Relaxed structures from a DFT study of perovskite BaTiO3 with 1 Si for Ti in 8 formula units; stress-free

They can include metastable forms, forms that only their symmetry keeps from distorting, and reference structures, such as a clean host or a free molecule. Many lattices were held, and may come from another functional. Learned potentials proposed many of the starting structures, and made any amorphous part.

A crystal, started in the perovskite structure (Ba8Ti7SiO24), loosely relaxed in PBEsol with the lattice free:
{"group": "Cm", "cell": {"a": 11.387, "b": 11.326, "c": 7.84, "beta": 90.11}, "sites": [["Ba", "2a", 0.4908, 0.5, 0.9947], ["Ba", "2a", 0.4914, 0, 0.5], ["Ba", "2a", 0.4972, 0, 0.003], ["Ba", "2a", 0.4973, 0.5, 0.506], ["Ba", "4b", 0.2457, 0.254, 0.998], ["Ba", "4b", 0.2458, 0.2476, 0.5039], ["O", "2a", 0.2526, 0.5, 0.5223], ["O", "2a", 0.2526, 0, 0.4981], ["O", "2a", 0.2538, 0.5, 0.9625], ["O", "2a", 0.2544, 0, 0.9994], ["O", "4b", 0.0047, 0.2507, 0.0005], ["O", "4b", 0.0051, 0.2506, 0.4955], ["O", "4b", 0.1285, 0.1227, 0.2479], ["O", "4b", 0.1303, 0.1234, 0.7505], ["O", "4b", 0.1308, 0.3817, 0.7431], ["O", "4b", 0.1337, 0.38, 0.2522], ["O", "4b", 0.3775, 0.3761, 0.2513], ["O", "4b", 0.3797, 0.129, 0.2486], ["O", "4b", 0.3797, 0.1255, 0.7498], ["O", "4b", 0.3826, 0.3673, 0.744], ["Si", "2a", 0.2219, 0.5, 0.7499], ["Ti", "2a", 0.2366, 0, 0.2495], ["Ti", "2a", 0.2404, 0, 0.7545], ["Ti", "2a", 0.2413, 0.5, 0.2736], ["Ti", "4b", 0.488, 0.2518, 0.2519], ["Ti", "4b", 0.4894, 0.2491, 0.7513]]}

A crystal, started in the perovskite structure (Ba8Ti7SiO24), relaxed in PBEsol with the lattice free:
{"group": "Cm", "cell": {"a": 11.13, "b": 11.122, "c": 8.109, "beta": 90.17}, "sites": [["Ba", "2a", 0.4932, 0.5, 0.0018], ["Ba", "2a", 0.4953, 0.5, 0.5081], ["Ba", "2a", 0.4964, 0, 0.5005], ["Ba", "2a", 0.4998, 0, 0.0102], ["Ba", "4b", 0.2429, 0.2507, 0.5041], ["Ba", "4b", 0.2431, 0.2534, 0.006], ["O", "2a", 0.2471, 0, 0.4866], ["O", "2a", 0.2477, 0, 0.9913], ["O", "2a", 0.2493, 0.5, 0.9812], ["O", "2a", 0.2499, 0.5, 0.4873], ["O", "4b", 0.1216, 0.125, 0.2435], ["O", "4b", 0.1219, 0.3745, 0.7438], ["O", "4b", 0.1233, 0.1248, 0.7466], ["O", "4b", 0.1356, 0.3845, 0.2486], ["O", "4b", 0.3677, 0.3829, 0.2491], ["O", "4b", 0.3734, 0.1272, 0.2439], ["O", "4b", 0.3735, 0.1252, 0.7454], ["O", "4b", 0.3738, 0.3735, 0.7437], ["O", "4b", 0.4958, 0.2504, 0.9936], ["O", "4b", 0.496, 0.2509, 0.486], ["Si", "2a", 0.241, 0.5, 0.277], ["Ti", "2a", 0.2423, 0, 0.2609], ["Ti", "2a", 0.2429, 0.5, 0.7582], ["Ti", "2a", 0.2431, 0, 0.7654], ["Ti", "4b", 0.487, 0.2568, 0.2611], ["Ti", "4b", 0.4918, 0.2486, 0.764]]}

A crystal, started in the perovskite structure (Ba8Ti7SiO24), relaxed in r2SCAN+rVV10 with the lattice free:
{"group": "Cm", "cell": {"a": 11.148, "b": 11.138, "c": 8.213, "beta": 90.19}, "sites": [["Ba", "2a", 0.0013, 0.5, 0.0115], ["Ba", "2a", 0.4925, 0.5, 0.0017], ["Ba", "2a", 0.4955, 0, 0.5009], ["Ba", "2a", 0.4964, 0.5, 0.5096], ["Ba", "4b", 0.2428, 0.2497, 0.505], ["Ba", "4b", 0.2431, 0.2545, 0.0065], ["O", "2a", 0.2469, 0, 0.4827], ["O", "2a", 0.2476, 0, 0.9906], ["O", "2a", 0.2492, 0.5, 0.9728], ["O", "2a", 0.2503, 0.5, 0.4884], ["O", "4b", 0.121, 0.3741, 0.7421], ["O", "4b", 0.1213, 0.1251, 0.2426], ["O", "4b", 0.1232, 0.1247, 0.7475], ["O", "4b", 0.1379, 0.3858, 0.2501], ["O", "4b", 0.3676, 0.3839, 0.2505], ["O", "4b", 0.373, 0.1249, 0.7459], ["O", "4b", 0.3735, 0.1276, 0.2431], ["O", "4b", 0.374, 0.3728, 0.7422], ["O", "4b", 0.4954, 0.2503, 0.992], ["O", "4b", 0.4955, 0.251, 0.4829], ["Si", "2a", 0.2405, 0.5, 0.2841], ["Ti", "2a", 0.2425, 0, 0.261], ["Ti", "2a", 0.243, 0.5, 0.7557], ["Ti", "2a", 0.244, 0, 0.7691], ["Ti", "4b", 0.4861, 0.2583, 0.2628], ["Ti", "4b", 0.4921, 0.2486, 0.7663]]}

A crystal, started in the perovskite structure (Ba8Ti7SiO24), relaxed in LDA with the lattice free:
{"group": "R3m", "cell": {"a": 11.089, "c": 13.595}, "sites": [["Ba", "3a", 0, 0, 0.0012], ["Ba", "3a", 0, 0, 0.4978], ["Ba", "9b", 0.0035, 0.5018, 0.0014], ["Ba", "9b", 0.1672, 0.3343, 0.8359], ["O", "9b", 0.0803, 0.1606, 0.167], ["O", "9b", 0.084, 0.168, 0.6634], ["O", "9b", 0.157, 0.0785, 0.3256], ["O", "9b", 0.166, 0.083, 0.8306], ["O", "18c", 0.0837, 0.415, 0.1641], ["O", "18c", 0.084, 0.417, 0.6649], ["Si", "3a", 0, 0, 0.2555], ["Ti", "3a", 0, 0, 0.7549], ["Ti", "9b", 0.0012, 0.5006, 0.2549], ["Ti", "9b", 0.0043, 0.5021, 0.7557]]}
